Relaxed structures from a DFT study of these cases:
- the reaction Ti(acac)3* + F* + Hacac(g) → Ti(acac)4* + HF(g) at a top Ti atom (originally bonded to 4 O and 2 F) on fluorinated anatase TiO2(101), with 10.3 F per nm²
- the reaction Ti(acac)4* → Ti vacancy + Ti(acac)4(g) at a top Ti atom (originally bonded to 4 O and 2 F) on fluorinated anatase TiO2(101), with 10.3 F per nm²
- the reaction Ti* + 4 F* → Ti vacancy + TiF4(g) at a top Ti atom (originally bonded to 4 O and 2 F) on fluorinated anatase TiO2(101), with 10.3 F per nm²
- the reaction Ti* + 4 F* + 4 Hacac(g) → Ti vacancy + Ti(acac)4(g) + 4 HF(g) at a top Ti atom (originally bonded to 4 O and 2 F) on fluorinated anatase TiO2(101), with 10.3 F per nm²
- the reaction Ti(acac)3* + F* + Sn(acac)2(g) → Ti(acac)4* + SnF(acac)(g) at a top Ti atom (originally bonded to 4 O and 2 F) on fluorinated anatase TiO2(101), with 10.3 F per nm²
- the reaction Ti* + 4 F* + 4 Sn(acac)2(g) → Ti vacancy + Ti(acac)4(g) + 4 SnF(acac)(g) at a top Ti atom (originally bonded to 4 O and 2 F) on fluorinated anatase TiO2(101), with 10.3 F per nm²
- a top Ti atom (originally bonded to 4 O and 2 F) carrying 3 acac (the surface has 3 F fewer) on fluorinated anatase TiO2(101), with 10.3 F per nm²
- a top Ti atom (originally bonded to 4 O and 2 F) carrying 4 acac (the surface has 4 F fewer) on fluorinated anatase TiO2(101), with 10.3 F per nm²

They can include metastable forms and reference structures, such as a clean host or a free molecule. Learned potentials proposed many of the starting structures, and made any amorphous part.

A slab (C20F20H28O92Ti48), relaxed in r2SCAN+rVV10 with the first 42 atoms held:
208
Lattice="11.3252 0 0 0 10.2475 0 0 0 35" pbc="T T F"
F 3.767 3.546 6.002
F 7.538 3.544 6.002
F 11.314 3.545 6
F 1.879 8.669 6.002
F 5.65 8.667 6.001
F 9.429 8.669 6.001
F 3.764 1.224 7.089
F 7.542 1.224 7.09
F 11.317 1.224 7.089
F 1.877 6.347 7.089
F 5.652 6.347 7.089
F 9.429 6.348 7.089
Ti 3.766 3.128 7.697
Ti 7.542 3.128 7.697
Ti 11.317 3.127 7.695
Ti 1.878 8.25 7.697
Ti 5.652 8.25 7.696
Ti 9.428 8.251 7.696
O 1.878 3.411 7.979
O 5.653 3.412 7.981
O 9.428 3.411 7.98
O 3.765 8.535 7.982
O 7.541 8.535 7.98
O 11.316 8.536 7.98
O 3.765 4.921 8.495
O 7.541 4.921 8.493
O 11.316 4.92 8.493
O 1.878 10.044 8.495
O 5.653 10.044 8.493
O 9.428 10.045 8.494
Ti 3.766 0.142 8.724
Ti 7.541 0.141 8.724
Ti 11.317 0.142 8.724
Ti 1.879 5.265 8.725
Ti 5.654 5.265 8.725
Ti 9.43 5.266 8.725
O 3.767 1.957 9.402
O 7.542 1.957 9.403
O 11.316 1.958 9.403
O 1.879 7.081 9.402
O 5.655 7.081 9.403
O 9.43 7.081 9.403
O 1.88 4.926 10.567
O 5.657 4.926 10.567
O 9.429 4.925 10.564
O 3.766 10.047 10.569
O 7.536 10.047 10.568
O 11.313 10.046 10.565
Ti 3.773 1.676 11.265
Ti 7.539 1.672 11.268
Ti 11.318 1.682 11.265
Ti 1.88 6.798 11.266
Ti 5.655 6.798 11.27
Ti 9.419 6.813 11.274
O 1.882 2.025 11.462
O 5.655 2.022 11.466
O 9.432 2.027 11.461
O 3.765 7.151 11.464
O 7.537 7.154 11.467
O 11.315 7.151 11.46
O 3.771 3.504 12.024
O 7.543 3.505 12.024
O 11.317 3.504 12.026
O 1.878 8.626 12.032
O 5.65 8.628 12.041
O 9.425 8.629 12.035
Ti 1.885 3.851 12.219
Ti 5.655 3.863 12.224
Ti 9.428 3.868 12.185
Ti 3.765 8.98 12.223
Ti 7.533 8.992 12.237
Ti 11.317 8.978 12.203
O 0.008 0.584 12.901
O 3.767 0.583 12.911
O 7.549 0.593 12.908
O 1.876 5.71 12.908
O 5.645 5.709 12.908
O 9.422 5.711 12.901
O 1.895 3.546 14.084
O 5.662 3.553 14.094
O 9.425 3.555 14.075
O 3.757 8.673 14.106
O 7.529 8.693 14.11
O 11.308 8.671 14.086
Ti 0.002 0.291 14.768
Ti 3.783 0.284 14.781
Ti 7.541 0.28 14.798
Ti 1.877 5.395 14.777
Ti 5.661 5.405 14.798
Ti 9.399 5.431 14.791
O 1.892 0.613 14.986
O 9.435 0.645 14.951
O 5.662 0.655 14.953
O 3.761 5.765 14.977
O 7.532 5.781 14.962
O 11.309 5.772 14.956
O 0.004 2.122 15.478
O 3.765 2.119 15.524
O 9.416 7.245 15.538
O 7.553 2.121 15.572
Ti 9.433 2.494 15.646
O 1.874 7.232 15.558
O 5.649 7.237 15.569
Ti 1.886 2.445 15.746
Ti 3.764 7.579 15.743
Ti 11.313 7.581 15.695
Ti 5.655 2.482 15.751
Ti 7.527 7.614 15.796
O 1.845 4.309 16.408
O 5.664 4.34 16.426
O 9.4 4.333 16.41
O 0.017 9.466 16.423
O 3.836 9.461 16.454
O 7.543 9.499 16.457
O 9.575 2.101 17.55
O 1.854 2.125 17.618
O 5.58 2.101 17.584
O 3.75 7.292 17.622
O 11.256 7.29 17.585
O 7.543 7.362 17.633
Ti 0.016 9.142 18.247
Ti 1.846 4.039 18.259
Ti 9.315 4.146 18.295
Ti 5.736 4.17 18.325
Ti 7.575 9.02 18.294
Ti 3.795 9.125 18.281
O 1.906 9.519 18.447
O 7.533 3.94 18.455
O 3.716 4.333 18.451
O 11.3 4.302 18.495
O 9.468 9.501 18.455
O 5.7 9.454 18.591
O 7.582 0.828 18.944
Ti 9.424 1.121 19.015
O 1.824 5.827 18.983
O 9.44 5.8 19.034
O 3.793 0.691 19.091
Ti 5.709 1.08 19.129
O 5.573 5.792 19.11
O 11.32 0.664 19.207
Ti 11.229 6.132 19.178
Ti 1.905 1.025 19.273
Ti 3.761 6.086 19.253
F 0.191 8.025 19.835
F 9.475 2.833 19.945
F 1.882 2.924 19.923
F 5.527 2.956 19.885
F 3.735 8.027 19.93
F 7.87 8.579 20.258
H 7.67 4.861 20.595
F 1.975 0.645 21.045
F 3.526 5.633 20.999
O 5.856 0.773 21.068
O 11.23 5.749 21.088
O 8.718 0.496 21.472
C 7.409 4.849 21.657
H 6.515 4.248 21.777
H 1.437 3.916 21.898
O 10.435 8.491 22.031
C 5.96 1.502 22.102
H 10.347 2.412 22.133
H 4.464 2.983 22.08
C 0.64 5.887 22.117
C 7.202 6.25 22.061
Ti 8.578 8.815 22.107
H 4.101 9.363 22.064
H 8.264 4.428 22.184
H 5.082 6.123 22.189
O 8.28 6.942 22.181
C 8.468 1.456 22.317
C 5.937 6.773 22.281
H 3.865 1.397 22.502
C 5.729 8.116 22.581
C 7.191 1.848 22.691
C 4.699 2.082 22.66
C 1.229 4.637 22.687
C 0.181 8.293 22.72
O 6.685 8.964 22.655
C 0.887 7.103 22.769
H 3.619 7.843 22.816
C 4.358 8.64 22.841
H 0.775 0.061 22.9
C 9.66 2.112 22.927
H 2.131 4.847 23.258
H 0.483 4.213 23.368
H 10.179 1.375 23.546
H 7.138 2.568 23.496
H 9.399 2.977 23.534
H 1.656 7.065 23.527
C 0.637 9.444 23.553
H 4.794 2.356 23.71
H 4.34 9.159 23.803
O 8.841 9.24 23.943
H 1.571 9.227 24.067
H 11.183 9.673 24.284
O 9.784 6.563 24.607
H 6.649 0.278 24.83
C 8.126 9.012 25.028
H 7.248 5.074 25.083
C 8.748 6.582 25.255
H 8.831 4.469 25.627
C 8.032 7.795 25.63
C 7.396 10.204 25.56
H 8.096 0.787 25.684
C 8.115 5.283 25.719
H 7.343 7.721 26.462
H 6.915 9.992 26.513
H 7.749 5.349 26.745

A slab (C20F20H28O92Ti48), relaxed in r2SCAN+rVV10 with the first 42 atoms held:
208
Lattice="11.3252 0 0 0 10.2475 0 0 0 35" pbc="T T F"
F 3.767 3.546 6.002
F 7.538 3.544 6.002
F 11.314 3.545 6
F 1.879 8.669 6.002
F 5.65 8.667 6.001
F 9.429 8.669 6.001
F 3.764 1.224 7.089
F 7.542 1.224 7.09
F 11.317 1.224 7.089
F 1.877 6.347 7.089
F 5.652 6.347 7.089
F 9.429 6.348 7.089
Ti 3.766 3.128 7.697
Ti 7.542 3.128 7.697
Ti 11.317 3.127 7.695
Ti 1.878 8.25 7.697
Ti 5.652 8.25 7.697
Ti 9.428 8.251 7.696
O 1.878 3.411 7.979
O 5.653 3.412 7.981
O 9.428 3.411 7.98
O 3.765 8.535 7.982
O 7.541 8.535 7.98
O 11.316 8.536 7.98
O 3.765 4.921 8.495
O 7.541 4.921 8.493
O 11.316 4.92 8.493
O 1.878 10.044 8.495
O 5.653 10.044 8.493
O 9.428 10.045 8.494
Ti 3.766 0.142 8.724
Ti 7.541 0.141 8.724
Ti 11.317 0.142 8.724
Ti 1.879 5.265 8.725
Ti 5.654 5.265 8.725
Ti 9.43 5.266 8.725
O 3.767 1.957 9.402
O 7.542 1.957 9.403
O 11.316 1.958 9.403
O 1.879 7.081 9.402
O 5.655 7.081 9.403
O 9.43 7.081 9.403
O 1.878 4.925 10.57
O 5.654 4.925 10.568
O 9.428 4.926 10.562
O 3.765 10.047 10.57
O 7.54 10.045 10.561
O 11.317 10.046 10.568
Ti 3.769 1.675 11.265
Ti 7.536 1.664 11.276
Ti 11.319 1.68 11.267
Ti 1.881 6.795 11.267
Ti 5.66 6.801 11.27
Ti 9.417 6.822 11.274
O 1.88 2.026 11.464
O 5.65 2.024 11.465
O 9.432 2.027 11.461
O 3.765 7.15 11.465
O 7.538 7.15 11.463
O 11.319 7.152 11.461
O 3.767 3.503 12.028
O 7.54 3.506 12.024
O 11.317 3.503 12.029
O 1.88 8.625 12.036
O 5.65 8.629 12.035
O 9.43 8.631 12.033
Ti 1.883 3.853 12.226
Ti 5.653 3.864 12.216
Ti 9.425 3.869 12.169
Ti 3.767 8.978 12.22
Ti 7.534 9.005 12.236
Ti 11.322 8.978 12.204
O 0.01 0.578 12.906
O 3.754 0.581 12.913
O 7.536 0.587 12.899
O 1.881 5.707 12.915
O 5.645 5.707 12.91
O 9.433 5.717 12.897
O 1.891 3.545 14.099
O 5.651 3.548 14.094
O 9.421 3.564 14.061
O 3.764 8.668 14.107
O 7.536 8.679 14.09
O 11.32 8.665 14.099
Ti 7.531 0.25 14.834
Ti 0 0.283 14.774
Ti 3.77 0.278 14.782
Ti 1.883 5.388 14.784
Ti 5.668 5.408 14.798
Ti 9.404 5.446 14.782
O 9.434 0.648 14.931
O 1.881 0.614 14.996
O 5.646 0.647 14.957
O 3.763 5.759 14.985
O 7.538 5.776 14.953
O 11.319 5.772 14.963
O 0.002 2.121 15.477
O 3.756 2.113 15.537
O 7.542 2.119 15.557
Ti 9.422 2.488 15.596
O 1.879 7.23 15.563
O 5.646 7.235 15.565
O 9.432 7.243 15.552
Ti 5.646 2.476 15.726
Ti -0.001 7.581 15.704
Ti 3.766 7.577 15.742
Ti 1.876 2.445 15.764
Ti 7.532 7.626 15.791
O 1.859 4.31 16.437
O 5.669 4.329 16.427
O 9.425 4.337 16.399
O 7.539 9.491 16.425
O 11.322 9.455 16.446
O 3.769 9.453 16.451
O 9.559 2.095 17.498
O 1.847 2.122 17.642
O 5.587 2.093 17.59
O 3.749 7.288 17.639
O 7.543 7.334 17.601
O 11.324 7.269 17.625
Ti 1.875 4.03 18.287
Ti 5.763 4.142 18.314
Ti 9.347 4.141 18.263
Ti 3.778 9.121 18.281
Ti 11.322 9.124 18.275
O 7.565 3.933 18.437
Ti 7.55 8.947 18.382
O 0.002 4.302 18.529
O 3.739 4.327 18.485
O 1.883 9.49 18.503
O 5.659 9.514 18.462
O 9.435 9.462 18.458
Ti 9.416 1.1 18.935
O 7.584 0.816 19.031
O 9.478 5.793 19.031
O 3.767 0.69 19.141
Ti 5.702 1.063 19.111
O 1.854 5.802 19.104
O 5.613 5.785 19.069
O 11.294 0.654 19.191
Ti 11.256 6.136 19.208
Ti 1.895 1.011 19.303
Ti 3.818 6.093 19.266
F 9.492 2.775 19.916
F 1.904 2.907 19.948
F 5.573 2.925 19.904
F 0.029 8.041 19.915
F 3.791 8.043 19.942
F 7.462 8.466 20.108
H 7.709 5.204 20.315
F 3.732 5.69 21.049
F 1.895 0.636 21.082
O 5.869 0.642 21.109
O 11.251 5.774 21.187
C 7.626 5.026 21.388
H 6.782 4.365 21.561
H 8.569 4.572 21.698
O 8.747 0.156 21.854
H 10.108 2.588 21.966
C 7.451 6.343 22.019
O 8.481 7.112 21.992
C 5.995 1.436 22.08
H 4.64 3.055 22.114
H 0.763 3.591 22.065
H 2.324 4.396 22.061
C 0.707 5.726 22.175
H 4.397 9.175 22.219
C 8.506 1.311 22.417
H 3.876 1.492 22.359
H 5.368 6.102 22.363
C 1.326 4.406 22.511
C 6.219 6.747 22.522
C 7.241 1.826 22.631
C 4.753 2.087 22.616
O 10.738 8.465 22.594
C 9.71 2.084 22.85
Ti 8.897 8.738 22.865
C 1.094 6.837 22.971
C 6.003 8.048 22.961
H 3.89 7.77 23.142
C 0.546 8.099 23.09
C 4.62 8.575 23.108
H 10.481 1.413 23.225
O 6.958 8.868 23.207
H 1.592 9.918 23.154
H 7.202 2.705 23.264
H 9.464 2.843 23.592
H 1.434 4.275 23.588
H 1.959 6.65 23.596
H 4.814 2.263 23.691
C 1.243 9.166 23.871
H 4.546 9.225 23.982
O 9.005 7.384 24.424
H 2.091 8.785 24.435
H 0.53 9.653 24.541
O 9.03 9.968 24.452
C 8.609 7.46 25.623
C 8.569 9.88 25.639
H 7.623 1.511 25.8
H 7.769 5.534 25.876
C 8.375 0.936 26.348
H 9.301 1.513 26.313
H 9.476 5.635 26.275
C 8.285 8.668 26.256
C 8.523 6.158 26.362
H 7.925 8.658 27.274
H 8.057 0.807 27.38
H 8.265 6.289 27.411

A slab (C20F20H28O92Ti48), relaxed in r2SCAN+rVV10 with the first 42 atoms held:
208
Lattice="11.3252 0 0 0 10.2475 0 0 0 35" pbc="T T F"
F 3.767 3.546 6.002
F 7.538 3.544 6.002
F 11.314 3.545 6
F 1.879 8.669 6.002
F 5.65 8.667 6.001
F 9.429 8.669 6.001
F 3.764 1.224 7.089
F 7.542 1.224 7.09
F 11.317 1.224 7.089
F 1.877 6.347 7.089
F 5.652 6.347 7.089
F 9.429 6.348 7.089
Ti 3.766 3.128 7.697
Ti 7.542 3.128 7.697
Ti 11.317 3.127 7.695
Ti 1.878 8.25 7.697
Ti 5.652 8.25 7.696
Ti 9.428 8.251 7.696
O 1.878 3.411 7.979
O 5.653 3.412 7.981
O 9.428 3.411 7.98
O 3.765 8.535 7.982
O 7.541 8.535 7.98
O 11.316 8.536 7.98
O 3.765 4.921 8.495
O 7.541 4.921 8.493
O 11.316 4.92 8.493
O 1.878 10.044 8.495
O 5.653 10.044 8.493
O 9.428 10.045 8.494
Ti 3.766 0.142 8.724
Ti 7.541 0.141 8.724
Ti 11.317 0.142 8.724
Ti 1.879 5.265 8.725
Ti 5.654 5.265 8.725
Ti 9.43 5.266 8.725
O 3.767 1.957 9.402
O 7.542 1.957 9.403
O 11.316 1.958 9.403
O 1.879 7.081 9.402
O 5.655 7.081 9.403
O 9.43 7.081 9.403
O 1.88 4.926 10.567
O 5.656 4.927 10.567
O 9.429 4.925 10.564
O 3.766 10.047 10.57
O 7.537 10.047 10.569
O 11.313 10.046 10.566
Ti 3.773 1.676 11.265
Ti 7.539 1.67 11.268
Ti 11.318 1.683 11.265
Ti 1.88 6.799 11.266
Ti 5.656 6.8 11.269
Ti 9.418 6.812 11.272
O 1.882 2.026 11.462
O 5.654 2.022 11.467
O 9.431 2.025 11.462
O 3.765 7.153 11.463
O 7.538 7.155 11.466
O 11.315 7.152 11.459
O 3.771 3.504 12.025
O 7.542 3.506 12.021
O 11.317 3.504 12.026
O 1.878 8.626 12.035
O 5.651 8.628 12.043
O 9.425 8.629 12.036
Ti 1.885 3.853 12.219
Ti 5.656 3.864 12.221
Ti 9.427 3.866 12.189
Ti 3.765 8.98 12.223
Ti 7.535 8.993 12.241
Ti 11.316 8.978 12.201
O 0.009 0.583 12.901
O 3.765 0.583 12.911
O 7.548 0.592 12.91
O 1.877 5.711 12.907
O 5.646 5.712 12.906
O 9.422 5.712 12.9
O 1.892 3.55 14.085
O 5.665 3.558 14.092
O 9.423 3.555 14.075
O 3.759 8.673 14.11
O 7.531 8.691 14.113
O 11.307 8.67 14.087
Ti 0.003 0.293 14.768
Ti 3.78 0.284 14.781
Ti 7.54 0.279 14.803
Ti 1.879 5.401 14.776
Ti 5.663 5.412 14.794
Ti 9.398 5.432 14.786
O 1.892 0.615 14.988
O 9.436 0.644 14.954
O 5.66 0.656 14.954
O 3.762 5.774 14.971
O 7.533 5.786 14.962
O 11.309 5.777 14.953
O 0.007 2.124 15.474
O 3.762 2.122 15.515
O 9.417 7.246 15.548
O 7.552 2.12 15.576
O 1.874 7.234 15.563
O 5.65 7.239 15.581
Ti 1.887 2.451 15.743
Ti 5.652 2.483 15.744
Ti 9.434 2.489 15.655
Ti 3.765 7.581 15.748
Ti 11.312 7.584 15.691
Ti 7.529 7.62 15.805
O 1.853 4.316 16.408
O 5.653 4.347 16.421
O 9.403 4.336 16.402
O 0.025 9.466 16.424
O 3.828 9.462 16.457
O 7.538 9.499 16.455
O 1.856 2.133 17.62
O 5.56 2.115 17.576
O 9.586 2.108 17.55
O 3.745 7.294 17.633
O 11.267 7.291 17.591
O 7.549 7.372 17.648
Ti 0.017 9.15 18.249
Ti 1.848 4.052 18.26
Ti 9.311 4.147 18.28
Ti 5.726 4.169 18.311
Ti 7.573 9.028 18.307
Ti 3.793 9.126 18.285
O 7.526 3.949 18.425
O 9.469 9.517 18.43
O 3.714 4.343 18.458
O 11.302 4.323 18.477
O 1.903 9.516 18.461
O 5.696 9.458 18.583
O 7.574 0.862 18.894
Ti 9.411 1.112 19.024
O 1.825 5.827 19.023
O 9.441 5.798 19.037
O 3.789 0.696 19.088
Ti 5.704 1.081 19.119
O 5.574 5.792 19.114
O 11.323 0.668 19.204
Ti 11.221 6.141 19.165
Ti 1.902 1.034 19.267
Ti 3.769 6.094 19.271
F 1.871 2.935 19.922
F 5.524 2.946 19.878
F 9.47 2.867 19.907
F 0.146 8.033 19.85
F 3.741 8.038 19.945
F 7.867 8.75 20.262
H 7.611 4.674 20.538
F 1.982 0.671 21.048
F 3.56 5.65 21.024
O 5.886 0.733 21.051
O 11.22 5.746 21.112
O 8.801 0.52 21.376
C 7.271 4.794 21.565
H 6.34 4.259 21.707
O 8.18 6.917 21.666
H 1.506 3.933 21.83
C 7.141 6.227 21.881
H 4.444 2.883 22.019
H 9.979 3.056 21.981
C 6.03 1.491 22.064
C 0.626 5.855 22.137
O 10.441 8.484 22.094
H 4.14 9.281 22.148
C 8.553 1.503 22.181
H 8.057 4.389 22.204
Ti 8.579 8.76 22.187
H 5.08 6.088 22.407
C 5.94 6.738 22.399
H 3.979 1.316 22.626
C 7.27 1.873 22.59
C 4.777 2.058 22.66
C 9.727 2.273 22.7
C 1.264 4.602 22.653
C 5.767 8.069 22.71
H 10.591 1.615 22.783
C 0.853 7.056 22.843
C 0.191 8.271 22.77
O 6.753 8.904 22.762
H 1.073 10.175 22.801
C 4.42 8.637 22.988
H 3.672 7.852 23.065
H 2.155 4.819 23.239
H 0.537 4.1 23.3
H 7.225 2.618 23.373
C 0.717 9.442 23.533
H 1.651 7.012 23.572
H 4.924 2.431 23.673
H 9.506 2.742 23.659
O 8.843 9.95 23.845
O 8.847 7.388 23.861
H 4.446 9.25 23.892
H 11.234 9.901 24.105
H 1.541 9.166 24.187
C 8.426 7.46 25.043
C 8.421 9.865 25.049
H 7.651 1.575 25.335
H 7.652 5.504 25.304
C 8.081 8.671 25.666
C 8.371 0.907 25.813
H 9.346 1.396 25.763
H 9.344 5.679 25.753
C 8.367 6.164 25.802
H 7.739 8.675 26.69
H 8.073 6.299 26.841
H 8.093 0.754 26.853

A slab (C20F20H28O92Ti48), relaxed in r2SCAN+rVV10 with the first 42 atoms held:
208
Lattice="11.3252 0 0 0 10.2475 0 0 0 35" pbc="T T F"
F 3.767 3.546 6.002
F 7.538 3.544 6.002
F 11.314 3.545 6
F 1.879 8.669 6.002
F 5.65 8.667 6.001
F 9.429 8.669 6.001
F 3.764 1.224 7.089
F 7.542 1.224 7.09
F 11.317 1.224 7.089
F 1.877 6.347 7.089
F 5.652 6.347 7.089
F 9.429 6.348 7.089
Ti 3.766 3.128 7.697
Ti 7.542 3.128 7.697
Ti 11.317 3.127 7.695
Ti 1.878 8.25 7.697
Ti 5.652 8.25 7.697
Ti 9.428 8.251 7.696
O 1.878 3.411 7.979
O 5.653 3.412 7.981
O 9.428 3.411 7.98
O 3.765 8.535 7.982
O 7.541 8.535 7.98
O 11.316 8.536 7.98
O 3.765 4.921 8.495
O 7.541 4.921 8.493
O 11.316 4.92 8.493
O 1.878 10.044 8.495
O 5.653 10.044 8.493
O 9.428 10.045 8.494
Ti 3.766 0.142 8.724
Ti 7.541 0.141 8.724
Ti 11.317 0.142 8.724
Ti 1.879 5.265 8.725
Ti 5.654 5.265 8.725
Ti 9.43 5.266 8.725
O 3.767 1.957 9.402
O 7.542 1.957 9.403
O 11.316 1.958 9.403
O 1.879 7.081 9.402
O 5.655 7.081 9.403
O 9.43 7.081 9.403
O 1.879 4.922 10.564
O 5.657 4.923 10.568
O 9.426 4.924 10.566
O 3.769 10.049 10.566
O 7.539 10.048 10.57
O 11.312 10.048 10.566
Ti 3.775 1.699 11.27
Ti 7.542 1.675 11.268
Ti 11.31 1.681 11.264
Ti 1.876 6.798 11.27
Ti 5.663 6.789 11.272
Ti 9.42 6.791 11.268
O 1.878 2.027 11.457
O 5.656 2.027 11.463
O 9.429 2.024 11.467
O 7.54 7.149 11.469
O 11.315 7.146 11.463
O 3.768 7.151 11.462
O 3.77 3.507 12.025
O 7.541 3.504 12.039
O 11.315 3.504 12.03
O 1.879 8.626 12.022
O 5.655 8.626 12.036
O 9.425 8.627 12.029
Ti 1.875 3.854 12.203
Ti 5.661 3.866 12.237
Ti 9.426 3.86 12.238
Ti 3.77 8.987 12.171
Ti 7.542 8.991 12.234
Ti 11.31 8.974 12.205
O -0.001 0.582 12.906
O 3.768 0.597 12.903
O 7.539 0.593 12.91
O 1.876 5.7 12.903
O 5.656 5.699 12.913
O 9.423 5.709 12.907
O 1.891 3.53 14.078
O 5.651 3.543 14.113
O 9.428 3.555 14.1
O 3.763 8.688 14.068
O 7.546 8.695 14.11
O 11.307 8.664 14.083
Ti 3.783 0.329 14.772
Ti 7.545 0.29 14.796
Ti 11.302 0.288 14.768
Ti 1.868 5.383 14.782
Ti 5.683 5.375 14.815
Ti 9.408 5.386 14.793
O 7.545 5.782 14.949
O 11.304 5.76 14.944
O 1.881 0.621 14.986
O 9.429 0.643 14.965
O 5.659 0.653 14.977
O 3.77 5.739 14.966
O 3.766 2.122 15.542
O 11.319 2.107 15.525
O 1.882 7.227 15.498
O 5.654 7.238 15.516
O 7.54 2.116 15.577
O 9.426 7.231 15.584
Ti 3.774 7.586 15.588
Ti 1.866 2.459 15.71
Ti 11.308 7.564 15.695
Ti 5.67 2.483 15.797
Ti 9.429 2.463 15.804
Ti 7.539 7.606 15.773
O 1.795 4.314 16.4
O 9.387 4.338 16.439
O 11.289 9.433 16.415
O 3.818 9.453 16.419
O 5.739 4.341 16.459
O 7.556 9.495 16.464
O 3.767 7.263 17.513
O 1.881 2.145 17.612
O 5.599 2.115 17.645
O 9.473 2.131 17.604
O 0.062 7.253 17.597
O 7.479 7.337 17.616
O 3.706 4.397 18.196
Ti 11.304 9.114 18.234
Ti 3.786 9.153 18.234
Ti 1.862 3.98 18.268
Ti 9.326 4.14 18.325
Ti 7.555 8.986 18.279
Ti 5.748 4.129 18.387
O 0.031 4.371 18.446
O 1.899 9.459 18.415
O 7.523 4.027 18.547
O 9.432 9.445 18.527
O 5.68 9.458 18.554
Ti 3.724 6.141 18.947
O 0.007 0.688 18.964
O 9.484 5.843 19.003
O 3.764 0.654 19.067
O 7.551 0.804 19.105
Ti 1.866 0.976 19.205
Ti 5.704 1.042 19.201
Ti 9.423 1.043 19.236
Ti 11.234 6.13 19.224
O 1.936 5.705 19.341
O 5.43 5.666 19.368
F 1.981 2.871 19.92
F 5.447 2.927 19.926
F 9.589 2.954 19.884
F 3.712 7.941 19.86
F 0.156 8.033 19.878
F 7.654 8.389 20.226
F 1.757 0.514 20.952
F 9.559 0.717 20.99
H 7.525 3.392 21.013
O 5.634 0.667 21.142
O 11.093 5.66 21.098
H 4.008 2.704 21.555
O 7.84 6.052 21.643
O 9.826 8.03 21.941
C 7.589 3.757 22.04
H 1.937 4.389 22.008
H 3.32 7.38 22.045
H 3.141 1.31 22.144
C 7.066 5.142 22.095
Ti 7.935 7.925 22.08
C 0.384 5.819 22.199
C 5.24 1.114 22.265
C 4.006 1.949 22.34
H 8.644 3.762 22.311
O 5.958 7.769 22.291
H 0.278 10.075 22.429
C 5.789 5.437 22.589
C 5.27 6.73 22.579
C 10.894 8.121 22.649
O 7.688 9.781 22.63
H 7.021 3.09 22.685
H 0.435 3.773 22.668
C 1.12 4.621 22.699
H 5.153 4.618 22.893
C 0.414 7.041 22.88
C 3.839 6.985 22.922
C 11.191 9.457 23.234
H 3.894 2.413 23.319
H 3.34 6.084 23.267
C 5.945 0.874 23.457
C 7.165 0.213 23.567
H 10.273 9.941 23.56
H 1.493 4.755 23.712
H 1.131 7.145 23.681
H 3.779 7.763 23.687
O 8.078 7.414 23.909
H 0.595 9.397 24.04
O 9.706 5.069 24.123
H 5.575 1.37 24.345
H 8.733 1.129 24.632
C 7.969 0.37 24.824
H 5.853 8.213 24.785
C 7.539 6.9 24.976
H 8.481 9.687 25.067
C 9.088 4.929 25.173
C 7.996 5.773 25.604
C 6.387 7.673 25.565
H 7.361 0.705 25.663
H 10.198 3.158 25.662
C 9.452 3.801 26.125
H 5.701 7.016 26.1
H 6.767 8.411 26.276
H 8.569 3.216 26.392
H 7.48 5.489 26.515
H 9.855 4.21 27.056
